Relaxed structures from a DFT study of a free-standing (101) film of 8 cation layers cut from polar orthorhombic (Pca21) ZrO2; polar axis c, with 1 × (F⁻ added on the positive face and O replaced by F on the negative face) per 37 Å² cell

They can include metastable forms, forms that only their symmetry keeps from distorting, and reference structures, such as a clean host or a free molecule. Many lattices were held, and may come from another functional. Learned potentials proposed many of the starting structures, and made any amorphous part.

A film (2 F, 31 O and 16 Zr atoms), relaxed in r2SCAN+rVV10:
49
Lattice="5.0622 0 0 0 7.3253 0 0 0 29.5" pbc="T T F"
O 1.84 5.987 6.981
F 4.497 1.021 7.418
O 2.073 2.307 7.743
Zr 1.246 4.321 7.913
Zr 1.296 0.374 7.971
O 4.392 3.931 8.136
O 0.519 6.121 9.111
Zr 3.662 2.309 9.328
O 2.777 0.198 9.471
O 2.259 4.063 9.639
O 0.4 1.436 9.751
Zr 3.809 5.615 9.905
O 4.614 3.961 10.752
Zr 1.368 0.328 11.282
O 2.779 2.047 11.298
O 2.331 5.657 11.535
Zr 1.365 3.697 11.628
O 4.635 6.692 11.551
O 0.449 1.972 12.421
O 2.314 0.193 13.213
Zr 3.704 5.734 13.205
O 0.396 4.686 13.312
Zr 3.723 1.801 13.368
O 2.743 3.696 13.351
O 4.662 0.075 14.213
Zr 1.349 3.807 15.011
O 4.699 2.706 15.1
O 2.718 5.632 15.065
O 2.329 1.803 15.185
Zr 1.335 7.263 15.237
O 0.356 5.479 15.965
Zr 3.697 1.937 16.815
O 2.361 3.741 16.842
O 0.371 0.787 16.986
Zr 3.72 5.343 17.021
O 2.778 7.262 17.064
O 4.699 3.548 17.735
Zr 1.42 0.077 18.701
O 2.637 1.947 18.72
O 2.274 5.36 18.794
O 4.806 6.083 18.839
Zr 1.212 3.482 19.003
O 0.322 1.535 19.669
Zr 3.564 5.425 20.337
O 2.802 0.015 20.514
O 4.94 3.927 20.528
Zr 3.717 2.037 20.68
O 2.477 3.686 20.745
F 4.083 1.624 22.519

A film (2 F, 31 O and 16 Zr atoms), relaxed in r2SCAN+rVV10:
49
Lattice="5.0622 0 0 0 7.3253 0 0 0 29.2" pbc="T T F"
O 1.821 5.982 7.01
F 4.48 1.014 7.444
O 2.057 2.303 7.775
Zr 1.229 4.317 7.946
Zr 1.278 0.37 8
O 4.376 3.927 8.168
O 0.502 6.117 9.142
Zr 3.644 2.305 9.357
O 2.76 0.193 9.501
O 2.243 4.06 9.671
O 0.381 1.429 9.778
Zr 3.794 5.611 9.939
O 4.601 3.958 10.786
Zr 1.351 0.323 11.311
O 2.762 2.046 11.327
O 2.316 5.652 11.57
O 4.619 6.687 11.585
Zr 1.349 3.696 11.663
O 0.432 1.966 12.443
O 2.301 0.192 13.24
Zr 3.687 5.731 13.244
Zr 3.707 1.792 13.388
O 2.731 3.691 13.391
O 0.383 4.686 13.353
O 4.651 0.07 14.243
O 4.703 2.68 15.114
Zr 1.343 3.814 15.053
O 2.705 5.645 15.105
O 2.317 1.795 15.222
Zr 1.316 7.255 15.277
O 0.341 5.471 16.018
Zr 3.713 1.93 16.807
O 2.387 3.763 16.857
O 0.344 0.738 17.02
Zr 3.71 5.345 17.103
O 2.774 7.26 17.135
O 4.73 3.509 17.732
O 2.612 2.023 18.718
Zr 1.393 0.019 18.755
O 2.318 5.353 18.893
O 4.853 5.976 18.957
Zr 1.179 3.604 19.054
O 0.283 1.48 19.687
O 2.714 0.101 20.488
Zr 3.598 1.97 20.475
O 4.889 3.788 20.551
Zr 3.64 5.396 20.58
O 2.453 3.626 20.85
F 4.424 6.17 22.19

A film (2 F, 31 O and 16 Zr atoms), relaxed in r2SCAN+rVV10:
49
Lattice="5.0622 0 0 0 7.3253 0 0 0 29.8" pbc="T T F"
F 0.417 0.425 6.983
O 2.618 5.763 8.32
O 2.312 2.143 8.471
Zr 1.399 4.071 8.548
Zr 1.475 0.191 8.6
O 4.597 3.533 8.742
O 0.377 5.939 9.368
Zr 3.719 2.246 10.128
O 0.389 1.183 10.198
O 2.808 0.188 10.296
O 2.235 3.951 10.317
Zr 3.73 5.583 10.329
O 4.614 3.936 11.317
Zr 1.365 0.295 11.954
O 2.73 2.071 12.031
O 2.316 5.635 12.148
O 4.688 6.584 12.088
Zr 1.325 3.726 12.295
O 0.37 1.947 12.957
Zr 3.706 5.737 13.78
O 2.329 0.186 13.855
Zr 3.707 1.805 14.016
O 2.733 3.71 14.024
O 0.374 4.66 13.973
O 4.705 0.055 14.786
O 4.745 2.661 15.724
Zr 1.371 3.83 15.68
O 2.742 5.664 15.704
O 2.343 1.794 15.841
Zr 1.338 7.252 15.882
O 0.375 5.481 16.636
Zr 3.74 1.938 17.426
O 2.427 3.774 17.467
O 0.36 0.73 17.628
Zr 3.734 5.361 17.708
O 2.799 7.271 17.755
O 4.766 3.516 18.335
O 2.628 2.04 19.333
Zr 1.413 0.027 19.366
O 2.347 5.361 19.503
O 4.884 5.972 19.577
Zr 1.195 3.625 19.677
O 0.296 1.486 20.297
O 2.734 0.109 21.1
Zr 3.614 1.979 21.089
O 4.906 3.792 21.172
Zr 3.659 5.405 21.197
O 2.47 3.64 21.471
F 4.431 6.173 22.817
